Relaxed structures: Ga2AlAsSe3

In Ga2AlAsSe3, every As atom was replaced by P or Sb. Each began in the structure of Ga2AlAsSe3, and the atoms and the lattice relaxed within its symmetry.

Ga2AlAsSe3 (Cm), relaxed in PBEsol (VASP):
{"group": "Cm", "cell": {"a": 12.988, "b": 3.871, "c": 6.785, "beta": 99.19}, "sites": [["Al", "2a", 0.2289, 0, 0.7689], ["As", "2a", 0.4222, 0, 0.8189], ["Ga", "2a", 0.0014, 0, 0.0024], ["Ga", "2a", 0.4932, 0, 0.5085], ["Se", "2a", 0.1828, 0.5, 0.5459], ["Se", "2a", 0.1839, 0, 0.0863], ["Se", "2a", 0.4204, 0.5, 0.3105]]}

Ga2AlPSe3 (Cm), relaxed in PBEsol (VASP):
{"group": "Cm", "cell": {"a": 12.767, "b": 3.82, "c": 6.695, "beta": 99.12}, "sites": [["Al", "2a", 0.2341, 0, 0.7695], ["Ga", "2a", 0.4921, 0, 0.5141], ["Ga", "2a", 0.4984, 0.5, 0.9966], ["P", "2a", 0.4237, 0, 0.8195], ["Se", "2a", 0.1836, 0, 0.0871], ["Se", "2a", 0.1842, 0.5, 0.5431], ["Se", "2a", 0.4168, 0.5, 0.3115]]}

Ga2AlSbSe3 (Cm), relaxed in PBEsol (VASP):
{"group": "Cm", "cell": {"a": 13.559, "b": 3.982, "c": 6.988, "beta": 99.61}, "sites": [["Al", "2a", 0.2811, 0.5, 0.2323], ["Ga", "2a", 0.0045, 0.5, 0.5003], ["Ga", "2a", 0.4922, 0.5, 0.9875], ["Sb", "2a", 0.081, 0.5, 0.1822], ["Se", "2a", 0.0699, 0, 0.6916], ["Se", "2a", 0.3166, 0.5, 0.9182], ["Se", "2a", 0.3218, 0, 0.4466]]}

Ga2AlSbSe3 (Cm), relaxed in r2SCAN (VASP):
{"group": "Cm", "cell": {"a": 13.663, "b": 4.005, "c": 7.033, "beta": 99.35}, "sites": [["Al", "2a", 0.2804, 0.5, 0.2331], ["Ga", "2a", 0.0035, 0.5, 0.4983], ["Ga", "2a", 0.4938, 0.5, 0.9896], ["Sb", "2a", 0.0814, 0.5, 0.1824], ["Se", "2a", 0.0661, 0, 0.6884], ["Se", "2a", 0.3196, 0.5, 0.9251], ["Se", "2a", 0.3224, 0, 0.4418]]}

Ga2AlPSe3 (Cm), held on the lattice of Ga2AlAsSe3, relaxed in HSE06 (VASP):
{"group": "Cm", "cell": {"a": 13.113, "b": 3.894, "c": 6.854, "beta": 98.85}, "sites": [["Al", "2a", 0.2343, 0, 0.7685], ["Ga", "2a", 0.4936, 0, 0.519], ["Ga", "2a", 0.4964, 0.5, 0.991], ["P", "2a", 0.4215, 0, 0.8184], ["Se", "2a", 0.1773, 0, 0.0718], ["Se", "2a", 0.1824, 0.5, 0.555], ["Se", "2a", 0.4272, 0.5, 0.3175]]}

Ga2AlPSe3 (Cm), held on the lattice of Ga2AlAsSe3, relaxed in PBEsol (VASP):
{"group": "Cm", "cell": {"a": 12.987, "b": 3.874, "c": 6.782, "beta": 99.22}, "sites": [["Al", "2a", 0.2341, 0, 0.7691], ["Ga", "2a", 0.4929, 0, 0.517], ["Ga", "2a", 0.4976, 0.5, 0.9939], ["P", "2a", 0.4227, 0, 0.8193], ["Se", "2a", 0.1807, 0, 0.0805], ["Se", "2a", 0.1832, 0.5, 0.5476], ["Se", "2a", 0.4216, 0.5, 0.314]]}

Ga2AlPSe3 (Cm), held on the lattice of Ga2AlAsSe3, relaxed in r2SCAN (VASP):
{"group": "Cm", "cell": {"a": 13.086, "b": 3.893, "c": 6.83, "beta": 99.07}, "sites": [["Al", "2a", 0.2346, 0, 0.7687], ["Ga", "2a", 0.493, 0, 0.5182], ["Ga", "2a", 0.497, 0.5, 0.9917], ["P", "2a", 0.422, 0, 0.8187], ["Se", "2a", 0.1784, 0, 0.0739], ["Se", "2a", 0.1822, 0.5, 0.554], ["Se", "2a", 0.4256, 0.5, 0.316]]}
